Relaxed structures: P63/mmc Mg(10-10) on P42/nmc Nb4O5(101)

7 cells of Mg(10-10) on 2 of Nb4O5(101), with [1-21-6] along [1-1-1]; the film is strained by −1.9% and −3.5% in the plane and +1.8% along its normal. The learned potential PET-MAD placed the film on the substrate, for up to three pairs of terminations. DFT then relaxed up to 6 Å on each side of the interface, with the rest of the substrate held and the rest of the film rigid, and the same atoms of each slab alone.

The interface (Mg70Nb48O60), relaxed in r2SCAN+rVV10:
178
Lattice="6.6448 8.1972 0 -6.6448 8.1972 0 0 0 38.4" pbc="T T F"
Nb -3.317 11.901 6.886
Nb 3.328 11.901 6.886
O -1.736 2.719 7.282
O 1.744 2.716 7.283
O -1.736 10.916 7.282
O 1.744 10.914 7.283
O -5.113 6.924 7.381
O -1.528 6.926 7.383
O 1.532 6.924 7.381
O 5.117 6.926 7.383
Nb -5.342 8.874 7.871
Nb -1.296 8.878 7.87
Nb 1.303 8.874 7.871
Nb 5.348 8.878 7.87
Nb -3.316 6.135 8.114
Nb 3.329 6.135 8.114
O -3.318 8.601 8.243
O 3.327 8.601 8.243
O 0.004 4.318 8.694
Nb 0.003 6.439 8.748
O 0.004 12.515 8.694
Nb 0.003 14.636 8.748
Nb -1.851 3.69 9.221
Nb 1.859 3.691 9.216
Nb -1.851 11.887 9.221
Nb 1.859 11.888 9.216
O -1.936 5.794 9.599
O 1.944 5.795 9.596
O -1.936 13.991 9.599
O 1.944 13.992 9.596
O -5.211 9.928 9.663
O -1.427 9.928 9.661
O 1.434 9.928 9.663
O 5.218 9.928 9.661
Nb 0.003 0.404 10.441
Nb 0.003 8.602 10.441
Nb -3.32 9.368 10.466
Nb 3.325 9.368 10.466
O -1.435 3.985 11.262
O 1.436 3.984 11.259
O -4.737 8.065 11.257
O -1.906 8.066 11.256
O 1.907 8.065 11.257
O 4.739 8.066 11.256
O -1.435 12.182 11.262
O 1.436 12.181 11.259
Nb -1.362 6.087 11.581
Nb 1.369 6.086 11.579
Nb -1.362 14.284 11.581
Nb 1.368 14.283 11.579
Nb -3.322 11.53 12.026
Nb 3.323 11.53 12.026
O 0 1.405 12.378
O -3.322 5.504 12.378
O 3.322 5.504 12.378
O 0 9.603 12.378
Nb -0.004 3.576 12.711
Nb 0.005 11.789 12.731
Nb -4.671 9.026 13.168
Nb -1.959 9.024 13.179
Nb 1.962 9.026 13.178
Nb 4.669 9.03 13.174
O -1.896 2.94 13.495
O 1.883 2.931 13.476
O -1.446 7.044 13.49
O 1.442 7.043 13.476
O -5.206 7.052 13.5
O 5.223 7.055 13.486
O -1.882 11.138 13.492
O 1.894 11.146 13.509
Nb 0.001 5.776 14.23
Nb 3.344 6.542 14.332
Nb 0.006 13.988 14.269
Nb -3.333 6.551 14.373
O -1.927 5.231 15.109
O 1.948 5.213 15.067
O -5.205 9.319 15.201
O -1.403 9.332 15.217
O 5.189 9.346 15.208
O 1.407 9.361 15.204
O -1.893 13.483 15.178
O 1.897 13.481 15.208
Nb -1.422 3.267 15.482
Nb 1.478 3.25 15.478
Nb -1.478 11.483 15.496
Nb 1.408 11.492 15.494
O -3.319 10.752 15.876
O -0.001 7.111 15.954
Nb -3.29 8.637 16.046
Nb 3.291 8.638 15.964
O -0.005 15.307 16.01
O 3.311 10.807 16.134
Nb 0 1.006 16.6
Nb -0.001 9.192 16.671
Nb -1.541 6.189 16.906
Nb 1.601 6.205 16.853
Nb -5.075 6.265 17.042
Nb 5.042 6.27 17.021
O -1.766 4.216 17.393
O 1.879 4.196 17.353
O 1.868 8.211 17.429
O -1.871 12.42 17.417
O -4.757 8.248 17.507
O -1.845 8.171 17.51
O 4.672 8.277 17.544
O 1.751 12.422 17.474
Nb 0.061 3.503 17.931
Nb -0.061 11.684 17.901
Mg 3.307 11.422 18.075
Mg 3.273 4.454 18.781
Mg 3.001 7.659 19.027
Mg 5.276 9.485 19.279
Mg -2.452 7.523 19.354
Mg -5.201 8.838 19.354
Mg 0.36 6.166 19.633
Mg 0.348 9.385 20.134
Mg 1.914 13.703 20.291
Mg -0.973 14.987 20.413
Mg -1.826 4.422 20.484
Mg -0.683 12.159 20.531
Mg -2.839 10.271 20.693
Mg 0.977 3.326 20.767
Mg 3.312 10.086 21.475
Mg -1.151 6.992 22.237
Mg -0.291 1.028 22.325
Mg -4.071 8.015 22.252
Mg 1.684 5.81 22.389
Mg -2.291 12.78 22.632
Mg 0.914 11.507 22.653
Mg -3.434 5.115 23.274
Mg 0.28 14.447 23.298
Mg -0.68 3.939 23.379
Mg 4.062 7.522 23.363
Mg 1.248 8.627 23.372
Mg -1.589 9.821 23.401
Mg 2.142 2.713 23.467
Mg 3.111 5.126 25.236
Mg 0.263 6.297 25.236
Mg -2.585 7.468 25.236
Mg -5.433 8.639 25.236
Mg 5.009 9.81 25.236
Mg 2.161 10.981 25.236
Mg -0.686 12.152 25.236
Mg 0.737 3.369 26.193
Mg -2.111 4.54 26.193
Mg 5.483 6.882 26.193
Mg 2.636 8.053 26.193
Mg -0.212 9.224 26.193
Mg -3.06 10.395 26.193
Mg 1.686 13.908 26.193
Mg -0.212 1.029 28.02
Mg 1.686 5.713 28.02
Mg -1.161 6.884 28.02
Mg -4.009 8.055 28.02
Mg 3.585 10.397 28.02
Mg 0.737 11.568 28.02
Mg -2.111 12.739 28.02
Mg 2.16 2.783 28.959
Mg -0.688 3.954 28.959
Mg -3.536 5.125 28.959
Mg 4.058 7.467 28.959
Mg 1.21 8.638 28.959
Mg -1.637 9.809 28.959
Mg 0.261 14.493 28.959
Mg 3.109 5.127 30.831
Mg 0.261 6.298 30.831
Mg -2.586 7.469 30.831
Mg -5.434 8.64 30.831
Mg 5.008 9.811 30.831
Mg 2.16 10.982 30.831
Mg -0.688 12.153 30.831
Mg 0.736 3.371 31.713
Mg -2.112 4.542 31.713
Mg 5.482 6.884 31.713
Mg 2.634 8.055 31.713
Mg -0.213 9.226 31.713
Mg -3.061 10.397 31.713
Mg 1.685 13.91 31.713

The strained slab of P63/mmc Mg(10-10) alone (Mg70), relaxed in r2SCAN+rVV10:
70
Lattice="6.6448 8.1972 0 -6.6448 8.1972 0 0 0 25.6" pbc="T T F"
Mg 3.093 5.141 6.661
Mg 0.245 6.312 6.661
Mg -2.603 7.483 6.661
Mg -5.451 8.654 6.661
Mg 4.991 9.825 6.661
Mg 2.143 10.996 6.661
Mg -0.704 12.167 6.661
Mg 0.72 3.385 7.574
Mg -2.128 4.556 7.574
Mg 5.466 6.898 7.574
Mg 2.618 8.069 7.574
Mg -0.23 9.24 7.574
Mg -3.077 10.411 7.574
Mg 1.669 13.924 7.574
Mg -0.23 1.043 9.491
Mg 1.668 5.727 9.491
Mg -1.179 6.898 9.491
Mg -4.027 8.069 9.491
Mg 3.567 10.411 9.491
Mg 0.719 11.582 9.491
Mg -2.129 12.753 9.491
Mg 2.143 2.799 10.462
Mg -0.705 3.97 10.462
Mg -3.553 5.141 10.462
Mg 4.042 7.483 10.462
Mg 1.194 8.654 10.462
Mg -1.654 9.825 10.462
Mg 0.244 14.509 10.462
Mg 3.092 5.141 12.321
Mg 0.244 6.312 12.321
Mg -2.604 7.483 12.321
Mg -5.451 8.654 12.321
Mg 4.99 9.825 12.321
Mg 2.143 10.996 12.321
Mg -0.705 12.167 12.321
Mg 0.719 3.384 13.277
Mg -2.129 4.555 13.277
Mg 5.465 6.898 13.277
Mg 2.617 8.069 13.277
Mg -0.231 9.239 13.277
Mg -3.078 10.411 13.277
Mg 1.668 13.924 13.277
Mg -0.231 1.044 15.104
Mg 1.668 5.728 15.104
Mg -1.18 6.899 15.104
Mg -4.028 8.07 15.104
Mg 3.566 10.412 15.104
Mg 0.718 11.583 15.104
Mg -2.129 12.754 15.104
Mg 2.141 2.798 16.044
Mg -0.707 3.969 16.044
Mg -3.555 5.14 16.044
Mg 4.04 7.482 16.044
Mg 1.192 8.653 16.044
Mg -1.656 9.825 16.044
Mg 0.242 14.509 16.044
Mg 3.09 5.142 17.916
Mg 0.243 6.313 17.916
Mg -2.605 7.484 17.916
Mg -5.453 8.655 17.916
Mg 4.989 9.826 17.916
Mg 2.141 10.997 17.916
Mg -0.707 12.168 17.916
Mg 0.717 3.386 18.797
Mg -2.131 4.557 18.797
Mg 5.463 6.899 18.797
Mg 2.616 8.07 18.797
Mg -0.232 9.241 18.797
Mg -3.08 10.412 18.797
Mg 1.666 13.925 18.797
